Relaxed structures from a DFT study of interstitial H in amorphous In-Ga-Zn oxide (In:Ga:Zn = 4:1:1)

They can include metastable forms and reference structures, such as a clean host or a free molecule. Learned potentials proposed many of the starting structures, and made any amorphous part.

A periodic cell (Ga12HIn48O102Zn12, charge +1), relaxed in r2SCAN:
175
Lattice="13.239 0 0 0 13.239 0 0 0 13.239" pbc="T T T"
O 6.922 5.515 0.224
O 10.653 10.994 0.316
O 8.92 7.494 0.444
O 11.08 5.08 0.469
O 5.838 8.192 0.643
O 1.701 1.965 0.697
O 3.392 9.964 0.693
In 0.725 3.905 0.805
O 6.714 11.803 0.766
O 3.906 13.186 0.809
O 11.763 8.359 0.95
Zn 8.614 2.003 1.038
In 3.727 7.888 1.025
In 5.268 4.462 1.102
O 0.438 6.029 1.114
Ga 11.879 6.575 1.055
O 8.978 0.05 1.156
In 4.72 11.356 1.268
In 13.031 0.911 1.378
In 0.157 9.559 1.523
O 6.876 2.677 1.767
O 3.638 5.835 1.78
In 7.345 7.064 1.818
O 4.314 2.792 2.132
O 8.918 5.274 2.127
O 12.561 2.849 2.166
Ga 7.72 12.374 2.21
In 2.861 1.013 2.25
O 1.575 8.308 2.316
In 10.7 11.64 2.262
O 1.194 12.975 2.408
In 10.773 4.215 2.455
O 11.601 0.145 2.708
O 9.422 2.58 2.826
O 6.158 5.483 2.875
Ga 5.789 1.737 2.966
O 11.68 6.131 2.975
O 12.418 10.662 2.985
O 8.864 11.128 2.957
O 1.255 4.467 3.132
O 4.17 8.233 3.086
Zn 3.041 3.743 3.222
In 0.844 6.5 3.23
In 7.726 4.069 3.331
O 4.892 10.985 3.261
O 7.361 8.481 3.394
O 6.883 0.069 3.568
O 4.429 0.569 3.666
In 4.391 6.239 3.859
In 10.772 1.532 4.067
O 2.207 2.064 4.09
In 0.238 12.424 4.15
In 2.495 8.944 4.181
In 0.177 3.063 4.256
In 5.577 9.177 4.324
Ga 11.23 7.17 4.435
O 6.62 2.518 4.529
O 12.991 7.777 4.534
In 8.516 9.783 4.526
Ga 5.525 12.186 4.49
O 11.268 3.654 4.559
O 10.438 8.851 4.648
O 3.953 4.381 4.779
O 2.363 6.853 4.824
O 1.26 10.469 4.806
O 12.723 1.173 4.874
In 12.474 9.735 5.05
O 8.251 5.131 5.059
O 9.627 0.272 5.216
Ga 3.264 0.814 5.165
O 6.683 10.81 5.226
O 5.393 7.274 5.407
In 7.834 1.151 5.645
O 1.772 13.01 5.63
Zn 5.359 3.409 5.666
O 3.834 9.645 5.659
O 12.152 11.692 5.675
O 4.348 12.569 5.921
O 10.743 6.589 6.134
Zn 2.707 11.224 6.139
Zn 2.763 3.549 6.224
In 9.912 4.592 6.173
O 4.039 2.014 6.407
O 0.838 3.143 6.377
In 7.004 6.237 6.358
O 9.127 10.586 6.438
O 7.908 8.122 6.633
Ga 2.138 6.491 6.664
In 10.43 12.221 6.706
In 0.483 1.014 6.767
O 8.792 2.695 6.796
O 0.397 5.891 6.933
Zn 4.527 8.348 7.045
In 9.886 8.623 7.011
O 6.913 13.144 7.03
O 6.045 4.36 7.128
O 12.078 8.99 7.088
Zn 7.198 11.061 7.17
O 2.993 5.03 7.367
Zn 12.284 7.083 7.396
O 11.387 3.871 7.529
Ga 13.189 4.247 7.629
In 4.957 0.541 7.665
O 11.942 0.694 7.72
O 2.695 7.88 7.719
O 8.666 5.317 7.949
O 5.719 9.752 8.045
O 1.708 11.013 7.995
In 10.394 2.145 8.131
O 5.699 6.904 8.051
O 9.565 0.156 8.337
O 1.873 1.034 8.294
In 7.488 3.562 8.474
H 2.277 10.392 8.511
O 11.005 11.037 8.537
In 4.624 5.167 8.62
In 12.98 10.253 8.564
In 7.06 8.276 8.777
O 6.235 1.721 8.952
O 9.15 8.439 9.084
O 4.12 12.536 9.053
O 11.549 6.886 9.198
O 7.659 11.289 9.178
O 0.49 3.947 9.344
In 7.755 0.236 9.356
Zn 1.897 2.593 9.458
In 11.371 12.955 9.526
In 9.719 6 9.603
In 1.994 12.672 9.622
O 8.91 2.469 9.663
In 5.025 10.795 9.697
In 2.526 7.907 9.835
O 0.503 8.692 9.777
O 3.529 3.471 9.949
O 6.162 4.384 9.96
In 9.458 10.347 9.972
O 3.169 9.842 10.084
O 13.164 11.879 10.066
O 3.556 6.188 10.187
O 11.383 1.626 10.523
Zn 5.267 2.627 10.517
O 10.781 4.424 10.572
Ga 12.259 7.924 10.563
O 6.332 7.954 10.773
O 1.379 1.366 10.956
Ga 9.984 2.86 11.145
In 12.773 4.678 11.064
O 10.346 12.015 11.087
O 8.47 5.888 11.201
O 11.192 9.308 11.202
Ga 3.207 4.742 11.297
O 7.629 0.102 11.44
In 6.353 5.912 11.461
Ga 12.91 1.542 11.623
O 2.521 12.185 11.554
O 4.786 1.256 11.724
O 5.445 10.997 11.72
O 12.729 6.663 11.794
O 8.487 10.1 11.999
In 12.217 11.357 12.026
In 2.481 10.194 12.099
Zn 5.846 12.945 12.086
O 1.597 4.814 12.166
O 4.7 4.68 12.331
O 2.568 7.979 12.283
In 6.572 9.316 12.341
In 2.888 0.819 12.397
O 12.705 3.129 12.493
In 8.852 12.159 12.608
Zn 1.244 6.735 12.704
O 12.568 0.123 12.768
O 9.205 3.067 12.772
O 0.51 10.31 12.905
In 10.079 9.001 13.035
In 9.039 5.269 13.141

A periodic cell (Ga12HIn48O102Zn12, charge +1), relaxed in HSE06:
175
Lattice="13.239 0 0 0 13.239 0 0 0 13.239" pbc="T T T"
O 6.948 5.505 0.23
O 10.665 10.986 0.311
O 11.082 5.075 0.495
O 8.957 7.486 0.46
O 5.87 8.191 0.622
O 1.689 1.97 0.706
O 3.45 9.964 0.661
In 0.71 3.898 0.803
O 6.634 11.879 0.762
O 3.819 13.179 0.832
O 11.77 8.342 0.922
Zn 8.617 2.012 1.038
In 3.769 7.898 1.015
O 8.96 0.045 1.122
In 5.272 4.492 1.108
O 0.426 6.016 1.131
Ga 11.867 6.566 1.095
In 4.677 11.394 1.313
In 13.032 0.911 1.402
In 0.132 9.547 1.526
O 6.879 2.685 1.785
O 3.666 5.863 1.79
In 7.364 7.078 1.807
O 4.316 2.825 2.131
O 8.928 5.269 2.143
O 12.57 2.853 2.172
In 10.699 11.645 2.249
Ga 7.7 12.395 2.181
In 2.844 1.056 2.26
O 1.545 8.326 2.347
In 10.773 4.21 2.473
O 1.184 13.013 2.453
O 11.573 0.154 2.691
O 9.432 2.582 2.827
O 6.175 5.51 2.866
O 8.855 11.151 2.924
Ga 5.782 1.758 2.974
O 11.663 6.134 2.991
O 12.404 10.663 2.973
O 4.159 8.248 3.086
Zn 3.041 3.77 3.232
O 1.246 4.487 3.168
In 0.84 6.511 3.243
In 7.722 4.081 3.328
O 4.898 10.995 3.277
O 7.36 8.498 3.382
O 6.874 0.069 3.562
O 4.421 0.592 3.652
In 4.406 6.257 3.853
In 10.777 1.532 4.062
O 2.216 2.089 4.108
In 2.488 8.941 4.192
In 0.241 12.421 4.17
In 0.173 3.066 4.257
In 5.576 9.181 4.314
Ga 11.215 7.177 4.441
O 6.623 2.525 4.532
O 12.973 7.777 4.542
In 8.521 9.807 4.488
Ga 5.547 12.187 4.501
O 11.268 3.645 4.559
O 10.423 8.852 4.631
O 3.975 4.405 4.775
O 2.357 6.862 4.831
O 1.246 10.464 4.81
O 12.726 1.177 4.865
In 12.457 9.735 5.04
O 8.231 5.113 5.078
O 9.635 0.303 5.232
Ga 3.269 0.816 5.159
O 6.687 10.793 5.22
O 5.405 7.284 5.395
In 7.841 1.17 5.636
O 12.124 11.689 5.642
O 1.77 13.025 5.639
Zn 5.361 3.414 5.678
O 3.831 9.647 5.651
O 4.346 12.573 5.901
O 10.724 6.587 6.127
Zn 2.699 11.227 6.134
Zn 2.766 3.548 6.21
In 9.898 4.596 6.179
O 4.043 2.005 6.411
O 0.831 3.15 6.374
In 6.991 6.234 6.361
O 9.135 10.585 6.402
Ga 2.142 6.482 6.668
O 7.905 8.089 6.666
In 10.423 12.222 6.697
In 0.477 1.032 6.764
O 8.783 2.699 6.799
O 0.403 5.902 6.98
Zn 4.535 8.355 7.041
In 9.863 8.634 7.011
O 6.901 13.152 6.972
O 6.048 4.362 7.146
O 12.047 8.999 7.078
Zn 7.216 11.063 7.166
O 3.013 5.026 7.356
Zn 12.261 7.087 7.385
O 11.382 3.867 7.517
In 4.975 0.524 7.645
Ga 13.183 4.244 7.63
O 11.943 0.712 7.719
O 2.705 7.873 7.71
O 8.674 5.289 7.97
O 1.678 11.001 8
In 10.384 2.146 8.105
O 5.695 6.901 8.051
O 5.729 9.753 8.081
O 9.575 0.168 8.328
O 1.821 1.03 8.317
In 7.483 3.554 8.48
H 2.24 10.38 8.509
O 11.014 11.061 8.521
In 4.622 5.176 8.631
In 12.958 10.247 8.562
In 7.06 8.263 8.782
O 6.251 1.689 8.949
O 4.088 12.526 8.999
O 9.13 8.505 9.068
O 7.71 11.329 9.144
O 11.495 6.906 9.183
O 0.487 3.932 9.338
In 7.779 0.234 9.362
Zn 1.894 2.583 9.487
In 11.38 12.963 9.514
In 9.741 5.924 9.611
In 1.973 12.667 9.617
O 8.931 2.48 9.652
O 0.478 8.674 9.742
In 4.959 10.797 9.684
In 2.493 7.9 9.804
O 3.531 3.46 9.984
O 6.154 4.372 9.961
In 9.461 10.367 9.962
O 3.144 9.811 10.101
O 13.155 11.873 10.069
O 3.488 6.177 10.161
Zn 5.255 2.583 10.508
Ga 12.243 7.907 10.547
O 11.388 1.59 10.559
O 10.824 4.389 10.563
O 6.378 7.904 10.778
O 1.382 1.346 10.985
Ga 10.002 2.845 11.143
In 12.805 4.655 11.063
O 10.377 11.999 11.076
O 8.51 5.849 11.213
O 11.198 9.293 11.205
Ga 3.219 4.75 11.311
O 7.673 0.095 11.434
In 6.401 5.88 11.469
O 2.533 12.157 11.525
O 4.793 1.21 11.736
Ga 12.914 1.524 11.651
O 12.769 6.638 11.736
O 5.495 10.981 11.654
O 8.489 10.108 12.012
In 12.233 11.358 12.028
In 2.471 10.176 12.112
Zn 5.903 12.924 12.122
O 1.614 4.796 12.19
O 4.712 4.74 12.342
O 2.569 7.975 12.337
In 6.569 9.308 12.304
In 2.892 0.783 12.393
O 12.716 3.125 12.49
In 8.899 12.16 12.586
Zn 1.243 6.717 12.716
O 12.584 0.111 12.799
O 9.218 3.066 12.764
O 0.515 10.322 12.928
In 10.083 8.998 13.021
In 9.055 5.255 13.163

A periodic cell (Ga12HIn48O102Zn12, charge -1), relaxed in r2SCAN:
175
Lattice="13.239 0 0 0 13.239 0 0 0 13.239" pbc="T T T"
O 6.947 5.458 0.216
O 10.657 10.962 0.374
O 11.084 5.072 0.492
O 8.934 7.473 0.494
O 5.823 8.057 0.639
O 1.678 1.955 0.695
In 0.7 3.897 0.788
O 3.385 10 0.781
O 3.885 13.194 0.794
O 11.805 8.342 0.944
O 6.89 11.403 0.901
Zn 8.583 1.984 1.034
In 3.707 7.879 1.042
O 8.869 0.031 1.143
In 5.253 4.47 1.091
O 0.442 6.017 1.123
Ga 11.886 6.56 1.081
In 4.803 11.39 1.172
In 13.001 0.913 1.399
In 0.203 9.566 1.472
O 6.863 2.682 1.778
O 3.612 5.796 1.84
In 7.357 7.009 1.844
O 4.304 2.776 2.11
O 8.911 5.257 2.14
O 12.552 2.853 2.161
In 2.849 0.991 2.255
O 1.564 8.315 2.344
In 10.742 11.592 2.319
Ga 7.743 12.284 2.286
O 1.157 12.98 2.435
In 10.762 4.199 2.469
O 11.555 0.155 2.714
O 9.411 2.566 2.818
O 6.157 5.469 2.881
Ga 5.775 1.72 2.966
O 11.675 6.119 2.988
O 12.478 10.63 2.959
O 4.145 8.226 3.087
O 8.941 11.156 3.115
Zn 3.028 3.759 3.185
O 1.227 4.464 3.154
In 0.856 6.496 3.236
O 4.838 11.025 3.213
In 7.721 4.046 3.348
O 7.338 8.491 3.362
O 6.814 0.044 3.531
O 4.391 0.578 3.713
In 4.394 6.246 3.874
O 2.178 2.064 4.045
In 10.714 1.514 4.105
In 2.476 8.993 4.185
In 0.222 12.448 4.197
In 0.168 3.039 4.267
In 5.544 9.22 4.262
O 6.601 2.506 4.532
Ga 11.238 7.141 4.457
Ga 5.413 12.193 4.506
O 11.245 3.647 4.563
O 12.996 7.756 4.556
O 10.434 8.814 4.64
In 8.491 9.716 4.572
O 3.95 4.384 4.746
O 2.362 6.872 4.805
O 12.659 1.18 4.92
O 1.232 10.508 4.864
In 12.461 9.723 5.025
O 8.265 5.144 5.056
O 9.53 0.286 5.238
Ga 3.215 0.848 5.206
O 6.637 10.821 5.186
O 5.407 7.31 5.396
O 11.998 11.671 5.534
O 3.807 9.702 5.628
In 7.736 1.128 5.712
Zn 5.355 3.428 5.676
O 1.685 13.118 5.7
O 4.25 12.575 5.985
Zn 2.766 3.577 6.206
In 9.915 4.572 6.194
O 10.76 6.564 6.153
Zn 2.595 11.232 6.299
O 4.04 2.065 6.365
O 0.857 3.134 6.357
In 7.027 6.27 6.366
O 9.093 10.572 6.443
Ga 2.112 6.483 6.623
O 7.942 8.168 6.569
In 10.352 12.215 6.707
O 8.738 2.699 6.775
In 0.353 1 6.863
O 0.39 5.852 6.929
Zn 4.518 8.365 6.983
In 9.923 8.634 7.019
O 6.801 13.082 7.041
O 6.038 4.431 7.108
O 12.092 8.989 7.075
Zn 7.104 10.999 7.128
O 3.031 5.072 7.323
Zn 12.31 7.084 7.395
O 11.395 3.772 7.529
O 11.669 0.528 7.605
Ga 13.193 4.194 7.638
O 2.661 7.92 7.609
In 4.795 0.567 7.817
O 8.68 5.334 7.931
O 5.632 9.73 7.966
O 1.486 11.357 7.958
In 10.27 2.082 8.121
O 5.759 6.962 8.066
O 9.355 0.096 8.429
In 7.459 3.605 8.481
In 13.016 10.339 8.502
O 10.977 10.986 8.55
O 2.893 0.839 8.641
H 0.587 1.441 8.559
In 4.627 5.257 8.616
In 7.114 8.388 8.757
O 6.241 1.841 8.882
O 9.222 8.281 9.064
O 11.621 6.827 9.2
O 7.701 10.845 9.159
O 0.582 3.928 9.331
In 7.461 13.202 9.263
Zn 2.015 2.482 9.409
O 5.351 12.552 9.469
In 9.724 6.024 9.597
In 11.192 12.922 9.553
O 8.95 2.663 9.652
In 2.461 8.012 9.685
In 1.813 12.616 9.651
O 0.475 8.758 9.751
In 5.131 10.537 9.811
O 3.52 3.582 9.933
O 6.142 4.493 9.972
In 9.523 10.21 10.025
O 3.445 6.289 10.117
O 3.216 9.831 10.177
O 13.03 11.943 10.152
Zn 5.235 2.678 10.414
O 11.337 1.615 10.508
Ga 12.277 7.919 10.543
O 10.808 4.508 10.659
O 6.324 8.093 10.774
O 1.322 1.32 10.921
In 12.833 4.688 11.015
Ga 10.004 2.914 11.139
O 8.476 5.968 11.216
O 11.176 9.251 11.23
O 10.266 11.961 11.154
Ga 3.189 4.848 11.263
O 7.499 13.21 11.362
In 6.358 6.017 11.483
O 2.649 12.2 11.491
Zn 5.57 12.953 11.54
Ga 12.864 1.534 11.597
O 4.708 1.411 11.719
O 12.773 6.673 11.774
O 5.36 10.933 11.893
O 8.506 10.025 12.034
In 12.162 11.386 12.074
O 1.594 4.817 12.168
In 2.553 10.215 12.153
In 2.85 0.854 12.383
O 4.64 4.927 12.354
O 2.575 7.997 12.42
O 12.704 3.133 12.454
In 6.603 9.328 12.488
In 8.679 12.107 12.624
Zn 1.25 6.739 12.71
O 12.534 0.149 12.79
O 9.216 3.059 12.778
O 0.535 10.373 12.878
In 9.052 5.254 13.129
In 10.091 8.983 13.089

A periodic cell (Ga12HIn48O102Zn12, charge -1), relaxed in HSE06:
175
Lattice="13.239 0 0 0 13.239 0 0 0 13.239" pbc="T T T"
O 6.966 5.464 0.233
O 10.688 10.936 0.37
O 11.085 5.062 0.517
O 8.977 7.465 0.525
O 5.854 8.084 0.646
O 1.675 1.954 0.693
O 3.447 10.012 0.747
In 0.685 3.884 0.765
O 3.832 13.186 0.806
O 11.819 8.315 0.907
O 6.844 11.452 0.892
Zn 8.587 1.996 1.028
O 8.855 0.031 1.093
In 5.26 4.501 1.108
O 0.431 5.989 1.145
Ga 11.875 6.544 1.125
In 3.746 7.898 1.052
In 4.789 11.423 1.223
In 13.007 0.915 1.415
In 0.176 9.55 1.472
O 6.869 2.693 1.799
In 7.374 7.032 1.842
O 3.643 5.819 1.856
O 4.311 2.804 2.117
O 12.575 2.861 2.158
O 8.924 5.252 2.161
In 2.844 1.026 2.256
In 10.749 11.6 2.292
Ga 7.737 12.309 2.256
O 1.533 8.335 2.38
In 10.766 4.191 2.485
O 1.154 13.013 2.466
O 11.527 0.168 2.683
O 9.423 2.566 2.814
O 6.177 5.497 2.881
Ga 5.775 1.736 2.979
O 11.655 6.12 3.005
O 12.466 10.631 2.952
O 4.138 8.242 3.098
O 8.944 11.185 3.077
Zn 3.027 3.783 3.2
O 1.222 4.49 3.226
O 4.837 11.031 3.24
In 7.721 4.058 3.349
In 0.852 6.508 3.253
O 7.343 8.511 3.367
O 6.804 0.045 3.516
O 4.386 0.591 3.7
In 4.409 6.261 3.874
In 10.716 1.508 4.095
O 2.185 2.079 4.051
In 2.473 8.99 4.204
In 0.238 12.431 4.206
In 0.167 3.035 4.268
In 5.547 9.226 4.265
O 6.609 2.509 4.542
Ga 11.22 7.151 4.46
In 8.504 9.756 4.533
Ga 5.428 12.201 4.518
O 11.247 3.628 4.559
O 12.976 7.754 4.568
O 10.422 8.82 4.621
O 3.966 4.409 4.751
O 2.359 6.882 4.812
O 12.663 1.173 4.895
O 1.218 10.495 4.87
In 12.442 9.725 5.02
O 8.246 5.129 5.076
O 9.534 0.311 5.249
Ga 3.219 0.847 5.199
O 6.644 10.815 5.187
O 5.42 7.317 5.389
O 12 11.674 5.528
O 3.807 9.705 5.63
In 7.746 1.149 5.723
Zn 5.358 3.438 5.686
O 1.688 13.121 5.698
O 4.255 12.589 5.98
O 10.737 6.564 6.143
Zn 2.763 3.571 6.199
In 9.899 4.578 6.203
Zn 2.585 11.235 6.301
O 4.039 2.065 6.357
O 0.847 3.109 6.37
In 7.018 6.269 6.378
O 9.114 10.572 6.407
Ga 2.114 6.466 6.621
O 7.929 8.151 6.614
In 10.354 12.224 6.701
In 0.326 0.992 6.841
O 8.731 2.71 6.782
O 0.395 5.85 6.967
Zn 4.527 8.363 6.978
In 9.896 8.64 7.023
O 6.799 13.099 7.016
O 6.039 4.435 7.127
O 12.058 9.001 7.065
Zn 7.127 10.986 7.127
O 3.038 5.062 7.324
Zn 12.291 7.087 7.371
O 11.385 3.769 7.51
O 11.644 0.551 7.595
Ga 13.182 4.182 7.633
O 2.664 7.909 7.589
In 4.8 0.584 7.809
O 8.682 5.326 7.949
O 5.645 9.713 8
O 1.487 11.339 7.981
In 10.256 2.089 8.11
O 5.742 6.955 8.068
O 9.353 0.111 8.422
In 7.453 3.606 8.492
In 12.999 10.351 8.493
O 10.98 11.007 8.541
H 0.603 1.218 8.563
In 4.618 5.262 8.634
O 2.927 0.859 8.68
In 7.103 8.359 8.776
O 6.248 1.837 8.882
O 9.202 8.305 9.069
O 7.75 10.889 9.121
O 11.58 6.846 9.172
In 7.462 13.173 9.235
O 0.568 3.862 9.314
Zn 2.052 2.488 9.442
O 5.351 12.545 9.425
In 11.175 12.928 9.549
O 8.969 2.692 9.641
In 9.734 5.994 9.603
In 2.421 8.005 9.635
In 1.773 12.656 9.633
O 0.45 8.754 9.709
In 5.055 10.558 9.777
O 3.542 3.61 9.961
O 6.144 4.497 9.975
In 9.525 10.212 10.02
O 3.389 6.295 10.109
O 3.211 9.766 10.217
O 13.006 11.954 10.155
Zn 5.23 2.657 10.415
O 11.328 1.592 10.533
Ga 12.265 7.908 10.516
O 10.851 4.492 10.63
O 6.373 8.027 10.79
O 1.319 1.317 10.935
In 12.866 4.665 10.995
Ga 10.017 2.925 11.133
O 8.519 5.929 11.237
O 11.163 9.225 11.22
O 10.27 11.947 11.154
Ga 3.211 4.873 11.289
O 7.507 13.214 11.325
In 6.408 5.982 11.493
O 2.623 12.174 11.455
Zn 5.584 12.944 11.504
Ga 12.859 1.522 11.605
O 4.687 1.38 11.714
O 12.833 6.648 11.693
O 5.398 10.92 11.812
O 8.498 10.028 12.048
In 12.168 11.401 12.078
O 1.614 4.8 12.184
In 2.535 10.202 12.166
In 2.84 0.811 12.378
O 12.712 3.134 12.436
O 4.664 4.957 12.369
In 6.582 9.324 12.447
O 2.558 7.999 12.516
In 8.66 12.11 12.589
Zn 1.244 6.719 12.729
O 12.551 0.149 12.81
O 9.223 3.07 12.767
O 0.53 10.384 12.9
In 10.094 8.977 13.074
In 9.064 5.247 13.161

A periodic cell (Ga12HIn48O102Zn12, charge +1), relaxed in r2SCAN:
175
Lattice="13.239 0 0 0 13.239 0 0 0 13.239" pbc="T T T"
O 6.934 5.489 0.23
O 10.642 10.965 0.338
O 11.09 5.059 0.48
O 8.952 7.452 0.477
O 5.841 8.156 0.631
O 1.717 1.983 0.655
O 3.438 9.998 0.699
O 3.963 13.207 0.714
In 0.728 3.917 0.796
O 6.806 11.703 0.814
In 3.722 7.903 1.024
O 11.755 8.35 0.979
Zn 8.652 1.964 1.071
In 5.25 4.498 1.097
O 0.43 6.036 1.123
Ga 11.861 6.563 1.079
O 9.012 -0.001 1.207
In 4.769 11.391 1.246
In 13.059 0.931 1.35
In 0.125 9.562 1.56
O 6.919 2.638 1.778
O 3.628 5.845 1.81
In 7.353 7.05 1.817
O 4.348 2.817 2.116
O 8.931 5.23 2.131
In 2.917 1.038 2.168
O 12.585 2.84 2.17
In 10.681 11.694 2.244
O 1.563 8.338 2.348
Ga 7.744 12.321 2.278
O 1.258 12.963 2.299
In 10.787 4.181 2.464
O 11.682 0.132 2.742
O 9.455 2.536 2.86
O 6.167 5.482 2.88
Ga 5.816 1.737 2.966
O 11.661 6.101 2.982
O 12.389 10.693 3.039
O 8.91 11.118 3.047
O 1.265 4.46 3.129
O 4.172 8.248 3.085
Zn 3.059 3.753 3.212
In 0.878 6.491 3.22
O 4.971 10.999 3.237
In 7.732 4.055 3.336
O 7.372 8.469 3.386
O 6.929 0.053 3.628
O 4.458 0.559 3.598
In 4.402 6.25 3.866
O 2.232 2.05 4.021
In 0.322 12.439 4.045
In 10.82 1.518 4.105
In 2.507 8.965 4.191
In 0.216 3.034 4.258
In 5.588 9.188 4.303
O 6.637 2.513 4.535
Ga 11.229 7.116 4.451
O 13.001 7.704 4.549
Ga 5.559 12.169 4.514
O 11.307 3.628 4.575
O 10.474 8.823 4.646
In 8.531 9.722 4.567
O 3.963 4.388 4.776
O 2.383 6.864 4.814
O 1.211 10.471 4.782
O 12.771 1.126 4.894
In 12.485 9.658 5.011
Ga 3.3 0.811 5.103
O 8.265 5.122 5.063
O 9.683 0.236 5.25
O 6.698 10.78 5.255
O 5.402 7.305 5.406
O 1.8 13.02 5.54
In 7.864 1.131 5.631
Zn 5.376 3.421 5.659
O 3.811 9.71 5.659
O 12.249 11.692 5.799
O 4.37 12.593 5.897
Zn 2.789 3.541 6.24
In 9.92 4.564 6.184
O 10.75 6.562 6.153
Zn 2.612 11.217 6.252
O 4.057 2.014 6.361
O 0.864 3.125 6.374
In 7.022 6.251 6.353
O 9.171 10.574 6.444
H 12.969 11.685 6.469
Ga 2.146 6.486 6.644
O 7.947 8.137 6.595
In 0.55 0.982 6.799
O 8.824 2.668 6.802
In 10.373 12.231 6.805
O 0.41 5.882 6.935
Zn 4.529 8.384 7.022
O 6.944 13.14 7.036
O 6.053 4.375 7.123
In 9.918 8.613 7.051
O 12.095 8.996 7.073
Zn 7.197 11.056 7.188
O 3.011 5.04 7.355
Zn 12.303 7.082 7.393
O 11.406 3.852 7.535
In 4.957 0.538 7.64
Ga 13.209 4.232 7.622
O 11.966 0.643 7.725
O 2.696 7.899 7.665
O 1.283 11.389 7.764
O 8.671 5.311 7.947
O 5.718 6.92 8.037
O 5.72 9.751 8.052
In 10.428 2.14 8.177
O 1.959 1.055 8.293
O 9.579 0.172 8.402
In 7.488 3.559 8.461
In 4.629 5.199 8.62
In 13.024 10.237 8.616
O 11.014 11.021 8.557
In 7.061 8.287 8.789
O 6.226 1.724 8.932
O 4.116 12.488 8.982
O 9.14 8.436 9.094
O 11.525 6.902 9.182
O 7.689 11.29 9.168
O 0.494 3.944 9.342
In 7.743 0.238 9.367
Zn 1.911 2.588 9.47
In 1.975 12.544 9.491
In 9.712 5.988 9.608
In 11.392 12.93 9.572
O 8.893 2.479 9.671
In 4.972 10.766 9.7
In 2.516 7.955 9.762
O 0.492 8.655 9.797
O 3.52 3.528 9.94
O 6.165 4.406 9.954
In 9.461 10.343 9.998
O 3.524 6.237 10.16
O 3.168 9.83 10.172
O 13.125 11.84 10.172
O 11.369 1.637 10.497
Zn 5.248 2.667 10.471
O 10.777 4.416 10.573
Ga 12.231 7.909 10.571
O 6.33 7.963 10.779
O 1.331 1.375 10.93
In 12.774 4.67 11.061
O 10.3 12.018 11.12
Ga 9.969 2.857 11.152
O 8.477 5.886 11.217
O 11.176 9.293 11.221
Ga 3.19 4.799 11.283
O 7.589 0.107 11.454
In 6.361 5.928 11.474
O 2.511 12.176 11.471
O 4.723 1.291 11.638
Ga 12.886 1.551 11.614
O 5.464 11.031 11.711
O 12.695 6.651 11.802
O 8.475 10.07 12.011
Zn 5.764 12.988 11.971
In 2.458 10.21 12.14
In 12.187 11.359 12.07
O 1.581 4.832 12.158
In 2.841 0.801 12.317
O 4.675 4.772 12.331
O 2.554 7.99 12.378
In 6.546 9.329 12.351
O 12.691 3.131 12.5
In 8.774 12.131 12.635
Zn 1.213 6.754 12.699
O 12.514 0.147 12.773
O 9.218 3.035 12.794
O 0.501 10.35 12.971
In 10.068 8.981 13.053
In 9.05 5.239 13.152
